Relaxed crystal structures

RbInBr4 (Pnna), relaxed in HSE06:
{"group": "Pnna", "cell": {"a": 8.152, "b": 11.185, "c": 10.964}, "sites": [["Rb", "4d", 0.1823, 0.25, 0.25], ["In", "4c", 0.25, 0, 0.6823], ["Br", "8e", 0.0024, 0.0371, 0.8154], ["Br", "8e", 0.1701, 0.679, 0.944]]}

GaBr2 (Pnna), relaxed in HSE06:
{"group": "Pnna", "cell": {"a": 7.868, "b": 10.52, "c": 10.686}, "sites": [["Ga", "4c", 0.25, 0, 0.1896], ["Ga", "4d", 0.5966, 0.25, 0.25], ["Br", "8e", 0.0084, 0.0326, 0.3131], ["Br", "8e", 0.1829, 0.6782, 0.4338]]}

BaZnCl4 (Pnna), relaxed in HSE06:
{"group": "Pnna", "cell": {"a": 7.29, "b": 10.031, "c": 9.671}, "sites": [["Ba", "4d", 0.1816, 0.25, 0.25], ["Zn", "4c", 0.25, 0, 0.6738], ["Cl", "8e", 0.0061, 0.5351, 0.3064], ["Cl", "8e", 0.1642, 0.6838, 0.9485]]}

KInBr4 (Pnna), relaxed in HSE06:
{"group": "Pnna", "cell": {"a": 8.003, "b": 10.78, "c": 10.76}, "sites": [["K", "4d", 0.1799, 0.25, 0.25], ["In", "4c", 0.25, 0, 0.6788], ["Br", "8e", 0.0028, 0.5393, 0.3138], ["Br", "8e", 0.1624, 0.6849, 0.9489]]}

GaCl2 (Pnna), relaxed in HSE06:
{"group": "Pnna", "cell": {"a": 7.345, "b": 10.017, "c": 10}, "sites": [["Ga", "4c", 0.25, 0, 0.1872], ["Ga", "4d", 0.6298, 0.25, 0.25], ["Cl", "8e", 0.0079, 0.032, 0.3106], ["Cl", "8e", 0.1816, 0.6749, 0.4349]]}

InCl2 (Pnna), relaxed in HSE06:
{"group": "Pnna", "cell": {"a": 7.72, "b": 10.397, "c": 10.197}, "sites": [["In", "4c", 0.25, 0, 0.1814], ["In", "4d", 0.6934, 0.25, 0.25], ["Cl", "8e", 0.0013, 0.0412, 0.3124], ["Cl", "8e", 0.1637, 0.6795, 0.4473]]}

TlBr2 (Pnna), relaxed in HSE06:
{"group": "Pnna", "cell": {"a": 8.115, "b": 10.817, "c": 10.822}, "sites": [["Tl", "4c", 0.25, 0, 0.1777], ["Tl", "4d", 0.677, 0.25, 0.25], ["Br", "8e", -0.0058, 0.04, 0.3157], ["Br", "8e", 0.1565, 0.6882, 0.4517]]}

InI2 (Pnna), relaxed in HSE06:
{"group": "Pnna", "cell": {"a": 8.595, "b": 11.353, "c": 11.602}, "sites": [["In", "4c", 0.25, 0, 0.1808], ["In", "4d", 0.6352, 0.25, 0.25], ["I", "8e", 0.0067, 0.5414, 0.8144], ["I", "8e", 0.1637, 0.6906, 0.4487]]}

GaAlBr4 (Pnna), relaxed in HSE06:
{"group": "Pnna", "cell": {"a": 7.855, "b": 10.56, "c": 10.728}, "sites": [["Al", "4c", 0.25, 0, 0.1907], ["Ga", "4d", 0.5923, 0.25, 0.25], ["Br", "8e", 0.0112, 0.0306, 0.3122], ["Br", "8e", 0.1877, 0.6755, 0.431]]}
